Relaxed structures: In0.5Ga0.5Sb/In0.375Al0.625As0.375Sb0.625 on GaSb(001)

Each layer is strained to the substrate's lattice, and an alloy is one quasirandom cell.

A superlattice of the two layers (Al15As10Ga12In21Sb38), relaxed in r2SCAN:
96
Lattice="8.6394 0 0 0 8.6394 0 0 0 37.9206" pbc="T T T"
Ga 4.316 4.389 0.706
Ga 4.35 8.582 0.658
In 8.619 0.063 0.812
Ga 0.008 4.306 0.786
Sb 2.308 0.017 2.319
Sb 2.183 4.318 2.254
Sb 6.459 4.382 2.285
Sb 6.34 8.572 2.404
In 2.244 2.194 4.037
In 6.409 2.199 4.027
Ga 6.436 6.436 3.954
In 2.202 6.461 4.017
Sb 8.523 6.481 5.554
Sb 0.004 2.147 5.675
Sb 4.438 6.384 5.687
Sb 4.33 2.266 5.864
Ga 4.371 4.38 7.401
In 8.607 4.355 7.358
In 4.36 8.592 7.398
In 8.587 8.593 7.371
Sb 2.258 4.424 8.962
Sb 6.397 4.322 9.079
Sb 2.147 8.534 9.074
Sb 6.481 0.004 9.191
Ga 2.193 6.442 10.648
Ga 6.451 6.45 10.649
In 2.192 2.194 10.652
Ga 6.442 2.194 10.667
Sb 8.636 6.383 12.123
Sb 8.535 2.267 12.245
Sb 4.328 6.48 12.231
Sb 4.419 2.142 12.351
Ga 4.361 4.353 13.804
Ga 8.578 4.373 13.814
In 8.607 8.599 13.81
Ga 4.367 8.587 13.854
Sb 2.156 4.332 15.242
Sb 6.458 4.43 15.422
Sb 2.243 8.621 15.399
Sb 6.409 8.51 15.526
In 2.174 2.219 17.035
In 6.454 2.179 17.076
In 2.185 6.412 17.083
Ga 6.436 6.437 17.158
Sb 8.568 6.358 18.727
Sb 0.01 2.24 18.768
Sb 4.294 2.178 18.813
Sb 4.369 6.438 18.819
Al 4.229 0.006 20.307
Al 4.32 4.288 20.391
Al 8.623 4.301 20.412
In 0.063 8.61 20.37
As 2.175 4.247 21.707
As 6.449 4.234 21.736
As 2.287 0.056 21.821
Sb 6.345 0.059 21.896
Al 2.215 2.188 23.142
Al 6.423 2.317 23.296
In 2.264 6.435 23.258
In 6.342 6.316 23.381
Sb 0.042 2.22 24.682
Sb 4.267 2.292 24.866
Sb 0.021 6.451 24.878
As 4.257 6.329 24.989
In 8.638 0.073 26.444
In 4.308 8.554 26.411
Al 4.191 4.407 26.521
In 0.11 4.278 26.57
Sb 6.38 4.343 28.074
As 2.265 4.357 28.094
Sb 2.153 8.619 28.185
Sb 6.48 8.6 28.181
Al 2.207 2.311 29.489
Al 6.436 2.185 29.604
Al 2.092 6.335 29.616
Al 6.578 6.429 29.73
Sb 0.038 2.294 31.019
Sb 4.278 2.194 31.13
As 0.052 6.32 31.08
Sb 4.291 6.454 31.166
In 0.121 8.563 32.528
Al 4.188 0.025 32.644
Al 4.317 4.304 32.723
Al 0.022 4.389 32.663
As 2.174 4.265 34.029
As 6.484 4.284 33.996
As 2.236 0.075 34.134
Sb 6.416 0.065 34.074
Al 2.181 2.206 35.459
Al 6.486 2.312 35.492
In 6.37 6.377 35.628
In 2.273 6.456 35.573
Sb 0.011 2.275 37.022
Sb 4.336 2.197 37.069
Sb 0.015 6.411 37.183
As 4.309 6.462 37.254
